Relaxed surfaces of Ba2Mg14Pt8Cu21 (R-3m)

Miller indices refer to the conventional cell with roughly a = 4.9 Å, c = 107.1 Å. A slab's termination, or an adsorbate's site, needn't be the most stable one. Unless it was free, the lattice is the bulk crystal's, which may come from another functional.

A (0001) slab (2 Ba, 21 Cu, 14 Mg and 8 Pt atoms), relaxed in r2SCAN:
45
Lattice="4.9032 0 0 -2.4516 4.2463 0 0 0 48.2971" pbc="T T F"
Ba 0 0 7.818
Pt 2.452 1.415 9.276
Mg 0 2.831 9.979
Cu 1.2 0.693 11.408
Cu 3.703 0.693 11.408
Cu 2.452 2.861 11.408
Mg 0 2.831 13.102
Pt 2.452 1.415 13.535
Mg 0 0 14.037
Cu -1.203 2.136 15.658
Cu 1.203 2.136 15.658
Cu 0 4.22 15.658
Mg 0 0 17.291
Pt 2.452 1.415 17.789
Mg 0 2.831 18.245
Cu 1.2 0.693 19.907
Cu 3.703 0.693 19.907
Cu 2.452 2.86 19.907
Mg 0 2.831 21.504
Pt 2.452 1.415 22.032
Mg 0 0 22.506
Cu 2.452 0 24.149
Cu -1.226 2.123 24.149
Cu 1.226 2.123 24.149
Mg 0 0 25.791
Pt 0 2.831 26.266
Mg 2.452 1.415 26.793
Cu 0 1.386 28.39
Cu -1.251 3.553 28.39
Cu 1.251 3.553 28.39
Mg 2.452 1.415 30.052
Pt 0 2.831 30.508
Mg 0 0 31.007
Cu 2.452 0.026 32.639
Cu 1.248 2.11 32.639
Cu 3.655 2.11 32.639
Mg 0 0 34.26
Pt 0 2.831 34.762
Mg 2.452 1.415 35.195
Cu 0 1.386 36.889
Cu -1.252 3.554 36.889
Cu 1.252 3.554 36.889
Mg 2.452 1.415 38.318
Pt 0 2.831 39.021
Ba 0 0 40.479

A (0001) slab with Ba2Cu21Mg12Pt6 beyond the crystal's formula (4 Ba, 42 Cu, 26 Mg and 14 Pt atoms), relaxed in r2SCAN:
86
Lattice="4.9032 0 0 -2.4516 4.2463 0 0 0 79.1992" pbc="T T F"
Ba 0 0 7.201
Cu 2.452 0.028 9.302
Cu 1.25 2.109 9.302
Cu 3.653 2.109 9.302
Mg 0 0 10.954
Pt 0 2.831 11.393
Mg 2.452 1.415 11.957
Cu 0 1.39 13.526
Cu -1.248 3.551 13.526
Cu 1.248 3.551 13.526
Mg 2.452 1.415 15.169
Pt 0 2.831 15.663
Mg 0 0 16.101
Cu 2.452 0.03 17.774
Cu 1.252 2.108 17.774
Cu 3.651 2.108 17.774
Mg 0 0 19.365
Pt 0 2.831 19.897
Mg 2.452 1.415 20.376
Cu 0 1.415 22.014
Cu -1.226 3.539 22.014
Cu 1.226 3.539 22.014
Mg 2.452 1.415 23.663
Pt 0 0 24.132
Mg 0 2.831 24.663
Cu 1.251 0.722 26.258
Cu 3.652 0.722 26.258
Cu 2.452 2.802 26.258
Mg 0 2.831 27.922
Pt 0 0 28.377
Mg 2.452 1.415 28.871
Cu 0 1.441 30.51
Cu -1.204 3.526 30.51
Cu 1.204 3.526 30.51
Mg 2.452 1.415 32.127
Pt 0 0 32.636
Mg 0 2.831 33.062
Cu 1.251 0.722 34.762
Cu 3.653 0.722 34.762
Cu 2.452 2.802 34.762
Mg 0 2.831 36.175
Pt 0 0 36.918
Ba 2.452 1.415 38.281
Ba 0 0 40.918
Pt 2.452 1.415 42.281
Mg 0 2.831 43.024
Cu 1.201 0.693 44.437
Cu 3.702 0.693 44.437
Cu 2.452 2.86 44.437
Mg 0 2.831 46.137
Pt 2.452 1.415 46.563
Mg 0 0 47.072
Cu -1.204 2.136 48.69
Cu 1.204 2.136 48.69
Cu 0 4.221 48.69
Mg 0 0 50.328
Pt 2.452 1.415 50.822
Mg 0 2.831 51.277
Cu 1.2 0.693 52.941
Cu 3.703 0.693 52.941
Cu 2.452 2.86 52.941
Mg 0 2.831 54.536
Pt 2.452 1.415 55.068
Mg 0 0 55.536
Cu 2.452 0 57.185
Cu -1.226 2.123 57.185
Cu 1.226 2.123 57.185
Mg 0 0 58.823
Pt 0 2.831 59.302
Mg 2.452 1.415 59.834
Cu 0 1.385 61.425
Cu -1.252 3.554 61.425
Cu 1.252 3.554 61.425
Mg 2.452 1.415 63.098
Pt 0 2.831 63.537
Mg 0 0 64.031
Cu 2.452 0.025 65.673
Cu 1.248 2.111 65.673
Cu 3.656 2.111 65.673
Mg 0 0 67.242
Pt 0 2.831 67.806
Mg 2.452 1.415 68.245
Cu 0 1.388 69.897
Cu -1.25 3.552 69.897
Cu 1.25 3.552 69.897
Ba 2.452 1.415 71.999

A (0001) slab with Ba2Cu15Mg8Pt4 beyond the crystal's formula (4 Ba, 36 Cu, 22 Mg and 12 Pt atoms), relaxed in r2SCAN:
74
Lattice="4.9032 0 0 -2.4516 4.2463 0 0 0 71.1127" pbc="T T F"
Ba 0 0 7.382
Cu -1.204 2.136 9.492
Cu 1.204 2.136 9.492
Cu 0 4.222 9.492
Mg 0 0 11.134
Pt 2.452 1.415 11.594
Mg 0 2.831 12.126
Cu 1.202 0.694 13.722
Cu 3.701 0.694 13.722
Cu 2.452 2.858 13.722
Mg 0 2.831 15.333
Pt 2.452 1.415 15.856
Mg 0 0 16.314
Cu 2.452 0 17.973
Cu -1.226 2.123 17.973
Cu 1.226 2.123 17.973
Mg 0 0 19.609
Pt 0 2.831 20.091
Mg 2.452 1.415 20.618
Cu 0 1.386 22.214
Cu -1.251 3.553 22.214
Cu 1.251 3.553 22.214
Mg 2.452 1.415 23.878
Pt 0 2.831 24.334
Mg 0 0 24.828
Cu 2.452 0.025 26.466
Cu 1.248 2.111 26.466
Cu 3.656 2.111 26.466
Mg 0 0 28.086
Pt 0 2.831 28.592
Mg 2.452 1.415 29.02
Cu 0 1.387 30.72
Cu -1.251 3.553 30.72
Cu 1.251 3.553 30.72
Mg 2.452 1.415 32.133
Pt 0 2.831 32.876
Ba 0 0 34.238
Ba 0 2.831 36.875
Pt 0 0 38.237
Mg 2.452 1.415 38.98
Cu 0 1.444 40.393
Cu -1.201 3.524 40.393
Cu 1.201 3.524 40.393
Mg 2.452 1.415 42.093
Pt 0 0 42.52
Mg 0 2.831 43.027
Cu 1.248 0.72 44.647
Cu 3.656 0.72 44.647
Cu 2.452 2.806 44.647
Mg 0 2.831 46.285
Pt 0 0 46.779
Mg 2.452 1.415 47.235
Cu 0 1.445 48.898
Cu -1.2 3.524 48.898
Cu 1.2 3.524 48.898
Mg 2.452 1.415 50.494
Pt 0 0 51.022
Mg 0 2.831 51.503
Cu 1.226 0.708 53.14
Cu 3.678 0.708 53.14
Cu 2.452 2.831 53.14
Mg 0 2.831 54.798
Pt 2.452 1.415 55.257
Mg 0 0 55.78
Cu -1.202 2.137 57.391
Cu 1.202 2.137 57.391
Cu 0 4.219 57.391
Mg 0 0 58.987
Pt 2.452 1.415 59.518
Mg 0 2.831 59.978
Cu 1.204 0.695 61.62
Cu 3.699 0.695 61.62
Cu 2.452 2.856 61.62
Ba 0 2.831 63.731
